Relaxed point defects in RbF (Fm-3m)

Each is one defect in a periodic cell, named by the atoms that it adds and removes. Nearby atoms may have rearranged, and its site needn't be the most stable one. Unless it was free, the lattice is the bulk crystal's, which may come from another functional.

Ba in place of one Rb atom (BaF27Rb26, charge +1), relaxed in r2SCAN+rVV10:
54
Lattice="-8.382 0 8.382 0 8.382 8.382 -8.382 8.382 0" pbc="T T T"
F -8.378 8.379 2.607
Rb -5.577 2.802 2.797
F -2.772 2.771 2.771
Rb -8.377 5.548 2.828
F -5.602 5.604 2.775
Rb -2.801 5.576 2.798
Rb -5.548 0 5.549
Rb -8.381 2.836 5.546
Rb -2.834 8.381 5.548
F -5.604 2.778 5.598
Rb -2.802 2.802 5.575
F -8.381 5.606 5.596
Rb -5.577 5.58 5.577
F -2.775 5.603 5.598
F -11.159 8.38 5.594
Rb -8.38 8.383 5.567
F -5.603 8.383 5.595
F -8.381 11.163 5.596
F -8.379 2.615 8.376
Rb -5.548 2.832 8.376
Rb -13.93 5.552 8.377
F -11.159 5.6 8.379
Rb -8.379 5.569 8.376
F -5.599 5.604 8.379
Rb -2.829 5.55 8.376
F -14.149 8.384 8.382
Rb -11.196 8.38 8.376
F -8.381 8.384 8.378
Rb -5.566 8.383 8.376
F -2.609 8.38 8.377
F -11.158 11.161 8.377
Rb -8.379 11.197 8.377
F -5.599 11.164 8.377
F -8.381 14.154 8.382
Rb -8.378 2.833 11.208
F -8.38 5.602 11.158
Rb -13.928 8.38 11.21
F -11.159 8.378 11.158
Rb -8.379 8.382 11.191
F -5.6 8.381 11.158
Rb -2.831 8.378 11.208
F -13.983 11.157 11.154
Rb -11.182 11.182 11.179
F -8.38 11.161 11.157
Rb -13.958 13.96 11.181
F -11.154 13.982 11.155
Rb -8.38 5.551 13.93
Rb -13.959 11.186 13.958
F -11.156 11.156 13.978
F -13.988 13.989 13.983
Rb -11.185 13.959 13.959
F -8.385 8.386 14.143
Ba -8.378 8.386 16.753
Rb -11.212 11.213 16.756
